Relaxed point defects in Bi4MgO9 (P2/c)

Each is one defect in a periodic cell, named by the atoms that it adds and removes. Nearby atoms may have rearranged, and its site needn't be the most stable one. Unless it was free, the lattice is the bulk crystal's, which may come from another functional.

One interstitial O atom (Bi16Mg4O37, charge -1, atomic moments summing to 0.9 μB), loosely relaxed in r2SCAN:
57
Lattice="8.26 -5.6588 -0.0192 -8.26 -5.6588 0.0192 -1.0803 -5.6588 -8.5183" pbc="T T T"
O -3.636 -8.268 -8.333
O -3.464 -13.967 -8.193
Bi -8.043 -10.248 -8.023
Bi 0.226 -10.117 -7.983
O 4.584 -11.263 -7.783
O -3.73 -11.226 -7.779
O -0.856 -6.469 -7.56
O -0.848 -12.045 -7.483
Bi 2.948 -12.773 -7.354
Bi -5.271 -13.019 -7.156
O -1.247 -9.105 -6.887
O -0.92 -14.805 -6.723
O 1.254 -11.184 -6.396
O -7.005 -11.113 -6.378
Mg -2.979 -9.908 -6.369
Mg 5.488 -9.905 -6.427
O 1.255 -8.703 -6.398
O -4.83 -9.146 -6.048
O 3.757 -9.105 -5.901
Bi -0.478 -7.359 -5.615
Bi -0.438 -12.772 -5.437
O 3.357 -12.046 -5.308
O 3.367 -6.469 -5.232
O -2.077 -11.263 -5.009
O -2.022 -5.566 -4.997
Bi 2.282 -10.118 -4.808
Bi -5.969 -10.249 -4.73
O -2.28 -8.307 -4.569
O 6.148 -8.268 -4.456
O -7.132 -8.68 -3.943
Bi -3.401 -6.677 -3.847
Bi 4.888 -6.743 -3.778
O 0.883 -11.355 -3.65
O 1.282 -8.681 -3.613
O 1.033 -5.722 -3.479
O -4.431 -10.508 -3.313
O 3.766 -10.51 -3.314
Bi -0.589 -4.192 -3.008
Bi -0.557 -9.719 -2.929
O -4.584 -7.791 -2.582
O 3.752 -7.788 -2.424
Mg -6.493 -7.21 -2.17
Mg 1.823 -7.21 -2.083
O -2.335 -5.938 -2.127
O 5.924 -5.865 -2.146
O -0.164 -2.128 -1.85
O -0.087 -7.792 -1.674
Bi 4.145 -4.06 -1.346
Bi -4.081 -4.193 -1.246
O -0.177 -4.851 -0.96
O -0.242 -10.507 -0.94
O -5.705 -5.721 -0.776
O 2.305 -3.024 -0.665
O 2.708 -5.695 -0.623
Bi 6.962 -6.742 -0.514
Bi -1.268 -6.678 -0.407
O 2.461 -8.68 -0.313

Mg in place of one Bi atom (Bi15Mg5O36, charge -1), loosely relaxed in r2SCAN:
56
Lattice="8.26 -5.6588 -0.0192 -8.26 -5.6588 0.0192 -1.0803 -5.6588 -8.5183" pbc="T T T"
O -3.569 -13.96 -8.28
Bi -8.012 -10.217 -8.07
Bi 0.191 -10.225 -8.002
O 4.603 -11.391 -7.736
O -3.607 -11.311 -7.684
O -0.851 -6.473 -7.554
O -0.803 -12.133 -7.529
Bi 2.95 -12.945 -7.347
Bi -5.259 -12.758 -7.317
O -0.984 -14.809 -6.784
O -1.123 -9.118 -6.811
Mg 5.408 -9.873 -6.386
O -7.026 -11.024 -6.347
O 1.191 -10.948 -6.288
Mg -2.879 -9.975 -6.289
O -4.719 -9.172 -6.035
O 3.535 -9.159 -6.043
Bi -0.469 -12.877 -5.488
Bi -0.531 -7.182 -5.503
O 3.368 -6.434 -5.255
O -4.9 -6.457 -5.189
O -2.031 -11.283 -4.952
O -2.019 -5.578 -4.962
Bi -5.937 -10.24 -4.71
Bi 2.406 -10.224 -4.668
O 6.043 -8.306 -4.602
O -2.23 -8.245 -4.473
O -7.156 -8.703 -4.02
O 1.174 -8.682 -3.928
Bi 4.853 -6.769 -3.789
Bi -3.414 -6.671 -3.712
O 0.991 -5.718 -3.482
O 1.051 -11.363 -3.446
O -4.418 -10.506 -3.274
O 3.905 -10.458 -3.199
Bi -0.538 -9.81 -2.997
Bi -0.599 -4.175 -2.994
O 3.642 -7.824 -2.536
O -4.576 -7.822 -2.421
O 5.949 -5.953 -2.158
Mg 1.805 -7.146 -2.091
O -2.272 -5.903 -2.092
Mg -6.415 -7.057 -1.977
O -0.064 -7.858 -1.737
O -0.038 -2.191 -1.75
Mg -4.34 -3.898 -1.388
Bi 4.178 -4.117 -1.243
O -0.226 -10.559 -0.968
O -0.182 -4.89 -0.962
O -5.547 -5.675 -0.666
O 2.648 -5.719 -0.672
Bi -1.247 -6.753 -0.452
Bi 6.966 -6.811 -0.507
O 2.483 -8.63 -0.297
O 2.443 -3.019 -0.29
O -2.764 -2.682 -0.138

Mg in place of one Bi atom (Bi15Mg5O36, charge -3), loosely relaxed in r2SCAN:
56
Lattice="8.26 -5.6588 -0.0192 -8.26 -5.6588 0.0192 -1.0803 -5.6588 -8.5183" pbc="T T T"
O -3.636 -13.908 -8.316
O -3.46 -8.215 -8.114
Mg -8.058 -10.187 -7.961
Bi 0.187 -10.212 -8.035
O 4.53 -11.191 -7.86
O -3.692 -11.23 -7.752
O -0.762 -12.12 -7.595
O -0.889 -6.358 -7.461
Bi -5.416 -12.614 -7.365
Bi 2.985 -12.865 -7.316
O -1.056 -14.725 -6.789
O -0.965 -9.125 -6.722
Mg 5.423 -9.868 -6.479
O -7.063 -11.038 -6.357
O 1.332 -10.933 -6.414
Mg -2.884 -9.728 -6.335
O -4.817 -9.16 -6.042
O 3.607 -9.137 -5.972
Bi -0.522 -13.05 -5.581
Bi -0.509 -7.099 -5.521
O 3.29 -6.488 -5.213
O -4.889 -6.445 -5.243
O -2.136 -11.311 -5.126
O -2.063 -5.559 -4.963
Bi -6.006 -10.288 -4.739
Bi 2.398 -10.199 -4.716
O -2.315 -8.27 -4.688
O 6.11 -8.283 -4.37
O -7.216 -8.721 -4.073
O 1.273 -8.672 -3.82
Bi -3.417 -6.744 -3.78
Bi 4.872 -6.69 -3.82
O 1.111 -11.356 -3.455
O 0.991 -5.693 -3.389
O -4.413 -10.445 -3.324
O -4.4 -4.875 -3.211
Bi -0.594 -4.121 -2.965
Bi -0.444 -9.824 -2.907
O -4.628 -7.829 -2.496
O 3.752 -7.753 -2.472
O -2.252 -6.039 -2.159
O 5.969 -5.895 -2.152
Mg 1.863 -7.27 -1.98
Mg -6.402 -6.98 -1.891
O -0.062 -7.838 -1.722
O -0.019 -2.157 -1.719
Bi 4.176 -4.11 -1.268
Bi -4.133 -4.119 -1.125
O -0.011 -10.595 -0.982
O -0.322 -4.797 -0.884
O 2.609 -5.677 -0.745
O -5.436 -5.768 -0.552
Bi 7.064 -6.651 -0.462
Bi -1.259 -6.757 -0.433
O 2.479 -8.687 -0.33
O 2.43 -2.988 -0.324

Mg in place of one Bi atom (Bi15Mg5O36, charge -2, atomic moments summing to 0.9 μB), loosely relaxed in r2SCAN:
56
Lattice="8.26 -5.6588 -0.0192 -8.26 -5.6588 0.0192 -1.0803 -5.6588 -8.5183" pbc="T T T"
O -3.65 -13.886 -8.282
O -3.47 -8.216 -8.131
Mg -8.061 -10.199 -7.957
Bi 0.197 -10.202 -8.026
O 4.517 -11.185 -7.873
O -3.689 -11.209 -7.761
O -0.764 -12.121 -7.586
Bi -5.386 -12.599 -7.369
O -0.909 -6.354 -7.445
Bi 2.988 -12.858 -7.318
O -1.083 -14.709 -6.814
O -0.963 -9.13 -6.711
Mg 5.401 -9.892 -6.46
O -7.056 -11.062 -6.367
O 1.325 -10.973 -6.41
Mg -2.882 -9.731 -6.327
O -4.824 -9.147 -6.044
O 3.58 -9.111 -5.978
Bi -0.538 -13.026 -5.577
Bi -0.52 -7.11 -5.511
O 3.321 -6.471 -5.254
O -4.865 -6.422 -5.269
O -2.12 -11.33 -5.125
O -2.061 -5.558 -4.945
Bi -6.006 -10.279 -4.745
Bi 2.383 -10.204 -4.717
O -2.321 -8.277 -4.679
O 6.109 -8.291 -4.371
O -7.251 -8.72 -4.119
O 1.261 -8.676 -3.823
Bi -3.424 -6.749 -3.776
Bi 4.873 -6.698 -3.814
O 1.092 -11.367 -3.473
O 0.992 -5.684 -3.404
O -4.416 -10.465 -3.331
O 3.842 -10.542 -3.229
Bi -0.598 -4.115 -2.964
Bi -0.455 -9.826 -2.907
O -4.653 -7.837 -2.504
O 3.741 -7.763 -2.476
O 5.973 -5.907 -2.154
O -2.277 -6.038 -2.141
Mg 1.858 -7.258 -1.988
Mg -6.407 -6.966 -1.895
O -0.062 -7.841 -1.715
O 0 -2.173 -1.704
Bi 4.184 -4.111 -1.269
Bi -4.074 -4.099 -1.145
O 0.01 -10.612 -0.991
O -0.298 -4.806 -0.886
O 2.611 -5.663 -0.748
Bi 7.068 -6.656 -0.462
O -5.41 -5.763 -0.536
Bi -1.253 -6.746 -0.435
O 2.504 -8.715 -0.314
O 2.479 -2.967 -0.247

Mg in place of one O atom (Bi16Mg5O35, charge +2), loosely relaxed in r2SCAN:
56
Lattice="8.26 -5.6588 -0.0192 -8.26 -5.6588 0.0192 -1.0803 -5.6588 -8.5183" pbc="T T T"
O -3.517 -13.929 -8.305
O -3.39 -8.311 -8.127
Bi 0.184 -15.702 -7.972
O -3.599 -11.244 -7.859
Bi 0.289 -10.13 -7.947
O -0.464 -12.41 -7.777
O 4.559 -11.32 -7.738
O -0.719 -6.355 -7.604
Bi 3.141 -12.926 -7.272
Bi -5.301 -12.752 -7.274
O -1.014 -9.117 -6.756
O -1.183 -14.799 -6.541
Mg 5.299 -9.954 -6.391
Mg -2.862 -9.848 -6.374
O -6.994 -11.057 -6.326
O 1.156 -11.144 -6.302
O -4.759 -9.239 -6.09
O 3.49 -9.225 -5.997
Bi -0.571 -7.135 -5.582
Bi -0.66 -12.956 -5.475
O -4.973 -6.627 -5.224
O -2.325 -11.456 -5.15
O 3.035 -6.65 -4.961
O -2.167 -5.677 -5.046
Bi 2.343 -10.381 -4.752
Bi -5.98 -10.169 -4.706
O -2.24 -8.391 -4.593
O 0.951 -8.854 -4.371
O 6.013 -8.315 -4.095
O -7.181 -8.609 -3.997
Bi -3.401 -6.855 -3.828
Bi 4.711 -6.769 -3.664
O 0.867 -5.608 -3.573
Mg 1.701 -7.347 -3.501
O 1.112 -11.311 -3.29
O -4.452 -10.477 -3.259
O -4.352 -4.973 -3.285
Bi -0.56 -9.897 -3.011
Bi -0.552 -3.994 -2.903
O -4.575 -7.866 -2.479
O 3.236 -7.761 -2.331
O -2.298 -6.046 -2.094
O 5.861 -6.001 -2.082
Mg -6.334 -7.067 -1.902
O 0.248 -7.847 -1.833
O 0.047 -2.162 -1.655
Bi -3.727 -4.5 -1.228
Bi 4.306 -4.05 -1.233
O -0.35 -10.465 -0.921
Mg 1.904 -7.203 -0.902
O -0.117 -4.897 -0.887
O -5.285 -5.777 -0.581
Bi -1.122 -6.813 -0.469
Bi 7.048 -6.715 -0.454
O 2.812 -5.559 -0.52
O 2.58 -2.913 -0.184

Mg in place of one O atom (Bi16Mg5O35, charge +4), loosely relaxed in r2SCAN:
56
Lattice="8.26 -5.6588 -0.0192 -8.26 -5.6588 0.0192 -1.0803 -5.6588 -8.5183" pbc="T T T"
O -3.446 -14.06 -8.431
Bi 0.203 -10.174 -8.019
Bi -8.234 -10.33 -7.761
O -0.57 -12.354 -7.712
O 4.821 -11.493 -7.61
O -3.497 -11.45 -7.599
O -0.696 -6.661 -7.597
Bi -5.093 -13.019 -7.155
Bi 3.164 -12.879 -7.219
O -1.116 -9.195 -6.761
O -6.77 -11.154 -6.558
O -1.083 -14.895 -6.516
O 1.167 -11.119 -6.36
Mg -2.839 -10.033 -6.279
Mg 5.376 -10.024 -6.239
O -4.633 -9.193 -6.074
O 3.552 -9.302 -6.047
Bi -0.621 -7.345 -5.485
Bi -0.491 -12.801 -5.438
O -4.972 -6.622 -5.111
O 3.182 -6.691 -4.974
O -2.053 -11.282 -4.894
O -2.119 -5.695 -4.9
Bi 2.308 -10.387 -4.781
Bi -5.906 -10.219 -4.817
O -2.246 -8.387 -4.364
O 1.007 -8.825 -4.282
O 6.016 -8.309 -4.293
O -7.152 -8.699 -4.092
O 0.88 -5.688 -3.817
Bi -3.431 -6.792 -3.671
Bi 4.867 -6.715 -3.657
O 0.862 -11.443 -3.605
Mg 1.822 -7.326 -3.396
O -4.478 -10.503 -3.274
O 3.696 -10.581 -3.217
Bi -0.658 -4.223 -3.077
Bi -0.605 -9.838 -2.967
Mg -6.636 -7.391 -2.627
O -4.693 -7.767 -2.351
O 3.486 -7.817 -2.329
O -2.31 -5.938 -2.079
O 5.951 -5.88 -2.049
O 0.233 -7.788 -1.822
O -0.084 -2.291 -1.845
Bi -3.962 -4.01 -1.258
Bi 4.186 -4.043 -1.236
O 0.027 -10.661 -0.996
O -0.162 -4.913 -0.989
Mg 1.808 -7.358 -0.698
O 2.732 -5.649 -0.576
Bi -1.183 -6.78 -0.492
Bi -1.164 -1.178 -0.517
O 2.517 -9.054 -0.074
O 2.54 -2.974 -0.101
O -2.553 -2.697 -0.07

Mg in place of one O atom (Bi16Mg5O35, charge +3, atomic moments summing to 0.9 μB), loosely relaxed in r2SCAN:
56
Lattice="8.26 -5.6588 -0.0192 -8.26 -5.6588 0.0192 -1.0803 -5.6588 -8.5183" pbc="T T T"
O 1.638 -14.57 -8.503
O -3.438 -14.071 -8.468
Bi 0.208 -10.176 -8.001
Bi -8.19 -10.277 -7.804
O -0.54 -12.375 -7.73
O -3.477 -11.466 -7.607
O 4.785 -11.453 -7.648
O -0.756 -6.654 -7.579
Bi 3.162 -12.88 -7.205
Bi -5.095 -13.012 -7.14
O -1.101 -9.231 -6.719
O -1.094 -14.876 -6.475
O -6.75 -11.211 -6.511
O 1.208 -11.136 -6.383
Mg -2.85 -10.037 -6.299
Mg 5.385 -10.049 -6.282
O -4.633 -9.195 -6.068
O 3.582 -9.294 -6.028
Bi -0.524 -12.866 -5.46
Bi -0.646 -7.321 -5.502
O -4.996 -6.639 -5.08
O 3.17 -6.718 -4.954
O -2.094 -11.315 -4.934
O -2.153 -5.685 -4.9
Bi 2.312 -10.384 -4.787
Bi -5.92 -10.234 -4.825
O -2.283 -8.378 -4.385
O 1.005 -8.827 -4.323
O 6.028 -8.311 -4.21
O -7.166 -8.7 -4.114
O 0.877 -5.685 -3.779
Bi -3.445 -6.793 -3.658
Bi 4.846 -6.71 -3.666
O 0.852 -11.439 -3.624
Mg 1.788 -7.343 -3.397
O -4.487 -10.483 -3.289
O 3.663 -10.592 -3.192
Bi -0.661 -4.22 -3.057
Bi -0.623 -9.872 -3.006
Mg -6.654 -7.38 -2.665
O -4.721 -7.762 -2.331
O 3.464 -7.8 -2.338
O -2.271 -5.983 -2.096
O 5.916 -5.89 -2.064
O 0.285 -7.818 -1.821
O -0.071 -2.305 -1.838
Bi -3.924 -3.944 -1.266
Bi 4.187 -4.029 -1.238
O -0.068 -10.678 -1.052
O -0.174 -4.91 -0.962
Mg 1.862 -7.344 -0.723
O 2.716 -5.615 -0.613
Bi -1.158 -6.805 -0.5
Bi -1.16 -1.152 -0.523
O 2.575 -2.975 -0.019
O -2.52 -2.684 -0.034

Bi in place of one Mg atom (Bi17Mg3O36, charge +1), loosely relaxed in r2SCAN:
56
Lattice="8.26 -5.6588 -0.0192 -8.26 -5.6588 0.0192 -1.0803 -5.6588 -8.5183" pbc="T T T"
O -3.49 -13.934 -8.093
O 4.317 -11.306 -8.067
Bi -8.031 -10.242 -8.09
Bi 0.206 -10.235 -8.068
O -3.555 -8.303 -8.123
O -3.693 -11.223 -7.77
O -0.815 -12.091 -7.517
O -1.101 -6.264 -7.382
Bi 2.924 -12.896 -7.29
Bi -5.313 -12.723 -7.317
O -0.974 -9.114 -6.811
O -0.739 -14.702 -6.738
O -6.964 -11.04 -6.434
Bi 5.385 -9.856 -6.406
Mg -2.875 -9.761 -6.385
O 1.216 -11.04 -6.336
O 3.251 -9.044 -6.05
O -4.777 -9.114 -5.958
Bi -0.436 -12.725 -5.453
Bi -0.414 -7.24 -5.498
O 3.613 -11.922 -5.407
O 3.326 -6.432 -5.273
O -2.057 -11.222 -5.001
Bi -5.956 -10.235 -4.7
Bi 2.281 -10.241 -4.68
O 6.002 -8.274 -4.696
O -1.808 -5.648 -4.724
O -2.193 -8.305 -4.643
O -7.11 -8.693 -3.867
O 1.153 -8.7 -3.817
Bi -3.361 -6.789 -3.773
Bi 4.849 -6.725 -3.847
O 0.97 -11.417 -3.497
O 0.969 -5.747 -3.532
O -4.436 -10.543 -3.278
O 3.883 -10.515 -3.343
Bi -0.622 -9.806 -2.971
Bi -0.587 -4.203 -3.015
O -4.592 -7.857 -2.549
O 3.726 -7.835 -2.527
O 5.993 -5.99 -2.22
Mg -6.464 -7.25 -2.114
Mg 1.796 -7.241 -2.135
O -2.399 -5.991 -2.052
O -0.134 -7.836 -1.744
O -0.076 -2.198 -1.701
Bi 4.179 -4.203 -1.254
Bi -4.045 -4.145 -1.282
O -0.233 -4.884 -0.972
O -0.292 -10.513 -0.927
O -5.636 -5.758 -0.752
O 2.623 -5.748 -0.736
O 2.439 -8.7 -0.454
Bi 6.953 -6.787 -0.497
Bi -1.257 -6.727 -0.424
O 2.44 -3.035 -0.387

Bi in place of one Mg atom (Bi17Mg3O36, charge +3), loosely relaxed in r2SCAN:
56
Lattice="8.26 -5.6588 -0.0192 -8.26 -5.6588 0.0192 -1.0803 -5.6588 -8.5183" pbc="T T T"
Bi -7.993 -10.282 -8.132
Bi 0.205 -10.214 -8.055
O -3.515 -8.239 -8.134
O -3.427 -13.924 -7.984
O -3.721 -11.207 -7.849
O 4.617 -11.208 -7.736
O -0.799 -6.459 -7.57
O -0.836 -12.066 -7.5
Bi -5.341 -12.641 -7.344
Bi 2.963 -12.907 -7.248
O -0.884 -14.805 -6.793
O -0.962 -9.13 -6.723
O -6.941 -11.027 -6.445
Mg -2.875 -9.761 -6.385
Bi 5.385 -9.693 -6.403
O 1.19 -11.026 -6.321
O -4.789 -9.13 -6.046
O 3.393 -9.145 -5.993
Bi -0.453 -7.249 -5.539
Bi -0.41 -12.643 -5.423
O 3.346 -6.408 -5.286
O -4.951 -6.459 -5.197
O -2.108 -5.55 -5.053
O -2.03 -11.207 -4.92
O 5.937 -8.267 -4.801
Bi -5.954 -10.214 -4.713
Bi 2.244 -10.281 -4.636
O -2.235 -8.24 -4.633
O -7.09 -8.659 -3.896
O 1.089 -8.687 -3.938
Bi -3.439 -6.772 -3.767
Bi 4.822 -6.707 -3.816
O 0.874 -11.404 -3.482
O 0.97 -5.706 -3.53
O -4.417 -10.492 -3.293
O 3.863 -10.504 -3.324
Bi -0.671 -9.759 -2.971
Bi -0.555 -4.141 -3.003
O 3.669 -7.844 -2.552
O -4.572 -7.857 -2.45
O -2.305 -5.986 -2.162
Mg -6.464 -7.242 -2.115
Mg 1.795 -7.154 -2.134
O 5.897 -5.986 -2.108
O -0.096 -2.198 -1.798
O -0.078 -7.845 -1.715
Bi -3.999 -4.101 -1.278
Bi 4.146 -4.141 -1.268
O -0.251 -4.834 -0.958
O -0.272 -10.504 -0.944
O -5.542 -5.745 -0.767
O 2.621 -5.705 -0.738
Bi 7.03 -6.772 -0.501
Bi -1.23 -6.706 -0.452
O 2.422 -3 -0.354
O 2.501 -8.686 -0.33

Bi in place of one O atom (Bi17Mg4O35, charge +1), loosely relaxed in r2SCAN:
56
Lattice="8.26 -5.6588 -0.0192 -8.26 -5.6588 0.0192 -1.0803 -5.6588 -8.5183" pbc="T T T"
O -3.912 -14.101 -8.101
O -3.417 -8.3 -8.1
Bi 0.232 -10.196 -7.98
Bi -8.138 -10.184 -7.875
O -3.796 -11.384 -7.784
O -0.268 -12.3 -7.69
O 4.549 -11.305 -7.718
O -0.802 -6.446 -7.618
Bi -5.487 -12.928 -7.223
Bi 3.15 -12.859 -7.117
O -1.321 -14.583 -6.73
O -1.038 -9.163 -6.716
O 1.567 -10.925 -6.491
Mg -2.915 -9.901 -6.504
Mg 5.235 -9.844 -6.475
O -4.789 -9.222 -6.123
O -7.286 -10.869 -6.036
O 3.666 -9.017 -5.643
Bi -0.68 -7.208 -5.6
Bi -0.565 -12.98 -5.481
O -2.207 -11.476 -5.33
O -5.004 -6.624 -5.066
O 3.054 -6.48 -5.079
O -2.23 -5.647 -5.106
Bi 2.419 -10.299 -4.674
Bi -5.94 -10.077 -4.626
O 0.937 -8.84 -4.591
O -2.287 -8.348 -4.533
O 6.192 -8.238 -4.099
Bi 4.798 -6.733 -3.872
O -7.083 -8.533 -3.807
Mg 1.702 -7.298 -3.731
Bi -3.365 -6.764 -3.733
O -4.244 -10.405 -3.412
O 1.124 -11.245 -3.273
O 1.078 -5.522 -3.333
O -4.371 -4.962 -3.151
Bi -0.5 -9.828 -3.012
Bi -0.502 -4.055 -2.793
O 3.34 -7.819 -2.748
O -4.526 -7.861 -2.432
O 0.492 -7.985 -2.126
O 5.794 -6.054 -2.131
Mg -6.355 -7.152 -1.975
O -2.302 -6.03 -2.033
O 0.013 -2.146 -1.66
Bi 4.316 -4.054 -1.274
Bi -3.709 -4.623 -1.022
O -0.481 -10.434 -0.899
Bi 2.201 -7.62 -0.917
O 2.692 -5.568 -0.821
O -0.298 -4.855 -0.746
Bi 6.971 -6.723 -0.513
O -5.376 -5.856 -0.528
Bi -1.202 -7.043 -0.298
O 2.492 -3.025 -0.31

Bi in place of one O atom (Bi17Mg4O35, charge +3), loosely relaxed in r2SCAN:
56
Lattice="8.26 -5.6588 -0.0192 -8.26 -5.6588 0.0192 -1.0803 -5.6588 -8.5183" pbc="T T T"
O -3.548 -13.928 -8.34
O -3.402 -8.291 -8.12
Bi 0.176 -10.078 -7.964
O -3.681 -11.23 -7.754
Bi -8.092 -10.221 -7.836
O -0.578 -12.308 -7.691
O 4.681 -11.273 -7.624
O -0.752 -6.477 -7.535
Bi -5.363 -12.778 -7.242
Bi 3.222 -12.821 -7.18
O -1.046 -9.116 -6.659
O -1.074 -14.82 -6.434
O 1.281 -11.05 -6.449
Mg -2.894 -9.797 -6.288
O -6.971 -11.157 -6.231
Mg 5.359 -9.834 -6.187
O -4.825 -9.194 -6.143
O 3.506 -9.167 -5.903
Bi -0.668 -7.178 -5.492
Bi -0.516 -12.933 -5.438
O -5.042 -6.62 -5.114
O -2.09 -11.254 -4.981
O 3.169 -6.524 -5.044
O -2.181 -5.618 -4.897
Bi 2.302 -10.334 -4.743
Bi -5.964 -10.1 -4.684
O -2.394 -8.341 -4.619
O 0.92 -8.825 -4.315
O 6.021 -8.269 -4.32
O -7.195 -8.565 -3.972
Mg 1.791 -7.249 -3.711
Bi -3.463 -6.787 -3.739
Bi 4.822 -6.679 -3.748
O 0.941 -5.542 -3.505
O 0.967 -11.376 -3.447
O -4.382 -10.393 -3.304
O -4.484 -4.957 -3.183
Bi -0.675 -9.976 -3.057
Bi -0.583 -4.019 -2.919
O 3.318 -7.739 -2.577
O -4.617 -7.852 -2.417
O 5.865 -5.978 -2.065
Mg -6.416 -7.047 -1.957
O -2.387 -5.988 -2.016
O 0.129 -7.706 -1.827
O 0.003 -2.183 -1.681
Bi 4.241 -3.99 -1.246
Bi -3.775 -4.491 -1.107
O -0.232 -10.579 -0.993
Bi 2.033 -7.55 -0.822
O 2.549 -5.498 -0.771
O -0.311 -4.808 -0.819
O -5.324 -5.813 -0.544
Bi -1.215 -6.749 -0.404
Bi 7.05 -6.723 -0.446
O 2.503 -2.926 -0.197

Bi in place of one O atom (Bi17Mg4O35, charge +5), loosely relaxed in r2SCAN:
56
Lattice="8.26 -5.6588 -0.0192 -8.26 -5.6588 0.0192 -1.0803 -5.6588 -8.5183" pbc="T T T"
O -3.571 -13.926 -8.466
O -3.465 -8.424 -8.264
Bi 0.129 -10.036 -7.999
Bi -8.179 -10.523 -7.901
O -0.687 -12.232 -7.639
O -0.694 -6.75 -7.592
O -3.592 -11.385 -7.503
O 4.741 -11.443 -7.532
Bi 3.294 -12.986 -7.087
Bi -5.197 -12.9 -7.13
O -0.925 -14.919 -6.664
O -6.467 -10.63 -6.709
O 1.23 -11.029 -6.462
O -1.048 -9.202 -6.546
Mg -2.811 -10.003 -6.247
Mg 5.439 -9.904 -6.238
O 3.573 -9.166 -6.031
O -4.416 -8.995 -5.712
Bi -0.412 -12.781 -5.359
Bi -0.596 -7.273 -5.419
O -5.032 -6.538 -5.077
O 3.116 -6.592 -4.978
O -2.13 -5.678 -4.931
O -2.011 -11.253 -4.784
Bi 2.297 -10.276 -4.816
Bi -5.906 -10.062 -4.726
O 6.053 -8.273 -4.388
O 0.972 -8.787 -4.198
O -2.105 -8.301 -4.208
O -7.133 -8.567 -3.925
O 0.82 -5.564 -3.872
Bi -3.435 -6.761 -3.717
Bi 4.798 -6.753 -3.663
O 0.877 -11.431 -3.647
Mg 1.743 -7.198 -3.398
O 3.842 -10.465 -3.342
O -4.491 -10.506 -3.227
Bi -0.711 -9.976 -3.039
Bi -0.631 -4.047 -3.012
O -4.621 -7.8 -2.409
O 3.346 -7.813 -2.359
Mg -6.537 -7.144 -2.233
O 5.812 -5.954 -2.014
O -2.493 -5.843 -1.987
O 0.196 -7.557 -1.791
O -0.13 -2.132 -1.845
Bi -4.028 -4.289 -1.286
Bi 4.181 -3.991 -1.244
O -0.349 -10.53 -0.865
O -5.823 -5.475 -0.926
O -0.346 -4.742 -0.866
O 2.46 -5.583 -0.754
Bi 1.884 -7.579 -0.503
Bi -1.29 -6.65 -0.437
Bi -1.267 -1.158 -0.448
O 2.436 -2.923 -0.289

Bi in place of one O atom (Bi17Mg4O35, charge +4, atomic moments summing to 0.9 μB), loosely relaxed in r2SCAN:
56
Lattice="8.26 -5.6588 -0.0192 -8.26 -5.6588 0.0192 -1.0803 -5.6588 -8.5183" pbc="T T T"
O -3.527 -13.937 -8.301
O -3.438 -8.322 -8.159
Bi 0.159 -10.073 -7.979
Bi -8.1 -10.342 -7.846
O -0.594 -12.283 -7.683
O -3.72 -11.247 -7.734
O 4.703 -11.283 -7.639
O -0.765 -6.552 -7.53
Bi -5.311 -12.863 -7.173
Bi 3.242 -12.807 -7.168
O -1.047 -9.14 -6.632
O -1.014 -14.823 -6.514
O 1.277 -11.04 -6.45
O -6.934 -11.141 -6.254
Mg -2.896 -9.807 -6.287
Mg 5.383 -9.844 -6.237
O -4.806 -9.17 -6.133
O 3.528 -9.158 -5.922
Bi -0.662 -7.215 -5.463
Bi -0.465 -12.864 -5.413
O -5.032 -6.597 -5.109
O -2.06 -11.244 -4.951
O 3.186 -6.534 -5.037
O -2.166 -5.614 -4.91
Bi 2.304 -10.329 -4.751
Bi -5.954 -10.069 -4.686
O -2.372 -8.343 -4.573
O 0.942 -8.817 -4.274
O 6.059 -8.255 -4.348
O -7.182 -8.545 -3.954
Mg 1.823 -7.237 -3.678
Bi -3.454 -6.768 -3.739
Bi 4.839 -6.685 -3.733
O 0.916 -11.401 -3.519
O 0.962 -5.531 -3.524
O -4.371 -10.391 -3.31
O -4.496 -4.938 -3.182
Bi -0.686 -9.976 -3.064
Bi -0.588 -4.029 -2.943
O 3.332 -7.739 -2.521
O -4.61 -7.811 -2.39
O 5.88 -5.961 -2.065
Mg -6.464 -7.065 -2.044
O -2.405 -5.965 -2.007
O 0.106 -7.68 -1.818
O -0.029 -2.188 -1.707
Bi 4.217 -3.991 -1.251
Bi -3.788 -4.486 -1.11
O -0.201 -10.592 -0.982
Bi 1.988 -7.553 -0.771
O 2.536 -5.535 -0.759
O -0.338 -4.791 -0.823
O -5.484 -5.719 -0.595
Bi -1.238 -6.72 -0.389
Bi -1.227 -1.097 -0.433
O 2.49 -2.93 -0.214

O in place of one Mg atom (Bi16Mg3O37, charge +2), loosely relaxed in r2SCAN:
56
Lattice="8.26 -5.6588 -0.0192 -8.26 -5.6588 0.0192 -1.0803 -5.6588 -8.5183" pbc="T T T"
Bi -7.97 -10.42 -8.178
O 4.308 -11.25 -8.057
Bi 0.203 -10.269 -8.075
O -3.497 -8.291 -8.094
O -3.678 -11.305 -7.742
O -0.808 -12.237 -7.544
O -0.903 -6.43 -7.514
Bi -5.234 -12.864 -7.343
Bi 2.94 -12.911 -7.283
O 6.131 -9.313 -6.732
O -0.907 -9.163 -6.741
O 1.295 -11.046 -6.402
Mg -2.838 -9.774 -6.416
O 5.341 -10.093 -6.276
O -7.353 -10.68 -6.217
O -4.751 -9.156 -6.005
O 3.564 -9.036 -6.044
Bi -0.38 -7.181 -5.484
Bi -0.354 -12.576 -5.3
O -4.799 -6.408 -5.293
O 3.319 -6.425 -5.258
O -2.003 -11.193 -4.995
Bi 2.37 -10.22 -4.776
O -1.865 -5.604 -4.813
Bi -5.899 -10.19 -4.658
O -2.129 -8.275 -4.594
O 6.325 -8.156 -4.244
O 1.164 -8.698 -3.978
O -7.034 -8.639 -3.801
Bi -3.359 -6.763 -3.78
Bi 4.874 -6.726 -3.823
O 0.91 -11.41 -3.646
O 1.021 -5.722 -3.561
O 3.788 -10.557 -3.285
O -4.346 -10.521 -3.278
Bi -0.628 -9.722 -3.036
Bi -0.576 -4.099 -3.027
O -4.519 -7.899 -2.533
O 3.711 -7.834 -2.503
Mg -6.42 -7.266 -2.213
Mg 1.804 -7.137 -2.208
O 5.984 -5.907 -2.183
O -2.38 -5.872 -2.105
O -0.103 -7.779 -1.849
O -0.035 -2.171 -1.687
Bi -3.982 -4.13 -1.293
Bi 4.247 -4.241 -1.189
O -0.259 -10.46 -0.951
O -0.285 -4.819 -0.931
O 2.571 -5.754 -0.787
O -5.513 -5.864 -0.74
Bi 6.956 -6.756 -0.503
Bi -1.247 -6.704 -0.496
O 2.44 -8.772 -0.323
O 2.59 -3.08 -0.213
O -2.662 -8.228 -0.06
